Relaxed surfaces of BiCu3O6 (Cmmm)

Miller indices refer to the conventional cell with roughly a = 6.8 Å, b = 9.9 Å, c = 3.4 Å. A slab's termination, or an adsorbate's site, needn't be the most stable one. Unless it was free, the lattice is the bulk crystal's, which may come from another functional.

A (021) slab (4 Bi, 12 Cu and 24 O atoms, net moment 7.6 μB), relaxed in r2SCAN with the first 20 atoms held:
40
Lattice="6.8511 0 0 -3.4255 5.9385 0 0 0 24.109" pbc="T T F"
O 2.103 1.041 9.98
O 4.748 1.041 9.98
O 3.426 3.697 10.19
Bi 0 0 10.68
Cu 3.426 0 10.68
Cu -1.713 2.969 10.68
Cu 1.713 2.969 10.68
O 0 2.241 11.169
O -1.322 4.898 11.379
O 1.322 4.898 11.379
O 2.103 2.89 12.73
O 4.748 2.89 12.73
O 3.426 5.546 12.94
Bi 0 1.849 13.429
Cu 3.426 1.849 13.429
Cu -1.713 4.818 13.429
Cu 1.713 4.818 13.429
O 0 4.09 13.919
O 2.103 0.808 14.129
O 4.748 0.808 14.129
O 3.426 1.716 7.392
O -1.376 5.259 7.56
O 1.376 5.259 7.56
Bi 3.426 3.911 7.817
Cu 1.753 1.1 7.974
Cu 5.098 1.1 7.974
Cu 0 4.158 8.006
O 0 0.533 8.382
O -1.348 2.95 8.503
O 1.348 2.95 8.503
O -2.078 4.837 15.606
O 2.078 4.837 15.606
O 0 1.316 15.727
Cu 1.753 0.749 16.135
Cu 5.098 0.749 16.135
Cu 3.426 3.63 16.103
Bi 0 3.877 16.292
O 2.049 2.528 16.549
O 4.802 2.528 16.549
O 3.426 0.133 16.717

A (131) slab (5 Bi, 15 Cu and 30 O atoms, net moment 10.4 μB), relaxed in r2SCAN with the first 18 atoms held:
50
Lattice="6.8557 0 0 -1.8216 7.3891 0 0 0 25.8326" pbc="T T F"
O 3.582 3.595 11.125
O 0.131 5.92 11.647
Bi 0 0 11.812
Cu 3.428 0 11.812
O 1.941 1.222 11.85
O 3.093 6.167 11.775
O 4.903 1.469 11.977
O 1.452 3.794 12.5
Cu -0.11 4.635 12.916
Cu 3.318 4.635 12.916
O 5.183 5.476 13.333
O 3.554 0.412 13.855
O 6.516 0.659 13.983
Bi 1.602 1.881 14.021
Cu 5.029 1.881 14.021
O 3.543 3.102 14.058
O -0.351 3.35 14.186
O 3.054 5.675 14.708
O 3.769 1.874 7.048
Bi 1.747 3.029 7.277
O -0.4 2.164 7.516
O 3.591 4.281 7.732
Cu 4.929 3.069 7.878
O 3.359 7.247 8.206
Cu 3.515 0.575 8.325
Cu -0.037 0.674 8.527
O 1.812 1.293 8.501
O 1.447 4.066 9.283
O 5.525 4.011 9.402
Bi 3.308 5.409 9.547
Cu 0.002 5.364 9.604
O -1.511 6.58 9.61
O 1.393 6.717 9.614
O -0.063 1.944 10.45
Cu 1.687 2.758 10.737
Cu 5.208 2.772 10.762
Cu 1.419 6.411 15.03
Cu 4.925 6.432 15.071
O -0.17 7.221 15.405
O 5.125 2.363 16.073
Cu -0.205 3.722 16.076
O 1.296 2.418 16.162
O 1.167 5.021 16.178
O 5.252 4.956 16.199
Bi 3.316 3.994 16.314
Cu 2.11 0.862 16.902
O 4.565 7.332 16.959
Cu 4.902 0.984 17.205
O 3.661 6.716 17.793
O 3.369 1.477 17.981
